Relaxed structures: R-3m Ca2Pt3O8(0001) on P-3m1 MgCl2(0001)

1 cell of Ca2Pt3O8(0001) on 3 of MgCl2(0001), with [11-20] along [1-100]; the film is strained by +0.5% and +0.5% in the plane and −0.6% along its normal. The learned potential PET-MAD placed the film on the substrate, for up to three pairs of terminations. DFT then relaxed up to 6 Å on each side of the interface, with the rest of the substrate held and the rest of the film rigid, and the same atoms of each slab alone.

The interface (10 Ca, 24 Cl, 12 Mg, 40 O and 15 Pt atoms), relaxed in r2SCAN+rVV10:
101
Lattice="0 6.261 0 -5.4222 -3.1305 0 0 0 60.48" pbc="T T F"
Cl -1.811 1.04 7.068
Cl -3.618 4.17 7.068
Cl -0.004 4.17 7.068
Mg -3.621 -0.005 8.446
Mg -1.814 3.126 8.446
Mg -0.006 6.256 8.446
Cl -3.62 2.082 9.81
Cl -0.005 2.082 9.81
Cl -1.812 5.213 9.81
Cl -3.615 -2.087 12.904
Cl -1.807 1.044 12.904
Cl 0 4.174 12.904
Mg -3.615 0 14.27
Mg 0 0 14.27
Mg -1.807 3.131 14.27
Cl -1.807 -1.043 15.636
Cl -3.615 2.087 15.636
Cl 0 2.087 15.636
Cl -3.615 -2.087 18.748
Cl -1.807 1.044 18.748
Cl 0 4.174 18.748
Mg -3.615 0 20.114
Mg 0 0 20.114
Mg -1.807 3.131 20.114
Cl -1.807 -1.043 21.48
Cl -3.615 2.087 21.48
Cl 0 2.087 21.48
Cl -3.574 -2.029 24.581
Cl -5.381 1.098 24.595
Cl -1.766 1.099 24.57
Mg -5.381 -3.073 25.95
Mg -3.566 0.059 25.955
Mg -1.77 3.186 25.95
Cl -5.386 -1.002 27.323
Cl -1.774 -0.972 27.329
Cl -3.556 2.148 27.326
Ca -1.696 1.129 29.752
O -3.716 1.124 30.402
O -0.693 2.882 30.404
O -0.678 5.645 30.4
O -3.502 -1.999 30.492
Pt -4.413 -0.428 31.451
Pt -4.407 2.688 31.451
Pt -1.686 4.266 31.45
O -5.31 1.132 32.41
O -5.134 -2.003 32.52
O -2.689 -0.581 32.519
O -2.683 2.852 32.52
Ca -1.694 1.134 33.675
Ca -3.501 -1.996 34.297
O -2.498 -0.264 35.433
O -0.078 1.14 35.433
O -2.502 2.533 35.434
O -5.306 1.137 35.562
Pt -0.79 -0.429 36.517
Pt -3.5 1.137 36.518
Pt -0.788 2.702 36.518
O -1.693 1.136 37.472
O -4.497 -0.26 37.602
O -4.504 2.534 37.602
O -1.502 4.264 37.6
Ca -3.502 -1.995 38.721
Ca -5.308 1.135 39.386
O -4.309 -0.598 40.504
O -4.306 2.866 40.504
O -1.885 4.271 40.504
O -1.692 1.137 40.633
Pt -5.308 -1.994 41.588
Pt -2.596 -0.429 41.589
Pt -2.598 2.701 41.588
O -3.5 -1.995 42.543
O -0.882 -0.26 42.673
O -3.309 1.134 42.671
O -0.89 2.534 42.673
Ca -5.309 1.136 43.792
Ca -1.693 1.135 44.457
O -3.693 1.14 45.575
O -0.691 2.866 45.575
O -0.694 5.663 45.575
O -3.499 -1.993 45.704
Pt -4.405 -0.429 46.659
Pt -4.403 2.702 46.66
Pt -1.693 4.267 46.659
O -5.308 1.136 47.614
O -5.117 -1.996 47.742
O -2.697 -0.596 47.743
O -2.689 2.87 47.743
Ca -1.695 1.135 48.88
Ca -3.5 -1.994 49.488
O -2.511 -0.273 50.67
O -0.064 1.14 50.669
O -2.509 2.55 50.666
O -5.31 1.141 50.753
Pt -0.788 -0.433 51.736
Pt -3.51 1.14 51.737
Pt -0.787 2.713 51.736
O -1.694 1.139 52.717
O -4.523 -0.222 52.799
O -4.522 2.504 52.797
O -1.471 4.27 52.79
Ca -3.506 -1.99 53.383

The strained slab of R-3m Ca2Pt3O8(0001) alone (10 Ca, 40 O and 15 Pt atoms), relaxed in r2SCAN+rVV10:
65
Lattice="0 6.261 0 -5.4222 -3.1305 0 0 0 38.4" pbc="T T F"
Ca -1.68 1.148 7.351
O -3.693 1.148 8.014
O -0.673 2.891 8.015
O -0.673 5.665 8.015
O -3.487 -1.982 8.109
Pt -4.395 -0.41 9.063
Pt -4.394 2.706 9.063
Pt -1.671 4.278 9.063
O -5.294 1.148 10.02
O -5.117 -1.983 10.132
O -2.671 -0.57 10.132
O -2.671 2.866 10.132
Ca -1.679 1.148 11.29
Ca -3.486 -1.982 11.915
O -2.484 -0.251 13.047
O -0.064 1.153 13.047
O -2.487 2.546 13.047
O -5.292 1.151 13.176
Pt -0.776 -0.416 14.131
Pt -3.486 1.15 14.131
Pt -0.774 2.715 14.132
O -1.678 1.149 15.086
O -4.482 -0.247 15.216
O -4.49 2.547 15.215
O -1.488 4.278 15.214
Ca -3.487 -1.982 16.334
Ca -5.293 1.148 17
O -4.294 -0.585 18.118
O -4.291 2.879 18.118
O -1.871 4.284 18.118
O -1.677 1.151 18.247
Pt -5.293 -1.981 19.202
Pt -2.581 -0.415 19.202
Pt -2.583 2.715 19.202
O -3.486 -1.982 20.157
O -0.867 -0.247 20.286
O -3.295 1.147 20.284
O -0.875 2.547 20.286
Ca -5.295 1.149 21.405
Ca -1.678 1.148 22.07
O -3.679 1.153 23.188
O -0.676 2.879 23.188
O -0.68 5.676 23.189
O -3.485 -1.98 23.317
Pt -4.391 -0.416 24.272
Pt -4.389 2.715 24.273
Pt -1.678 4.28 24.273
O -5.293 1.149 25.227
O -5.102 -1.983 25.355
O -2.683 -0.583 25.357
O -2.675 2.884 25.357
Ca -1.681 1.148 26.494
Ca -3.486 -1.981 27.101
O -2.497 -0.26 28.284
O -0.05 1.153 28.283
O -2.495 2.563 28.28
O -5.295 1.154 28.367
Pt -0.773 -0.419 29.35
Pt -0.772 2.726 29.349
Pt -3.496 1.153 29.351
O -1.68 1.152 30.33
O -4.509 -0.209 30.412
O -4.508 2.517 30.41
O -1.457 4.283 30.404
Ca -3.492 -1.976 30.997
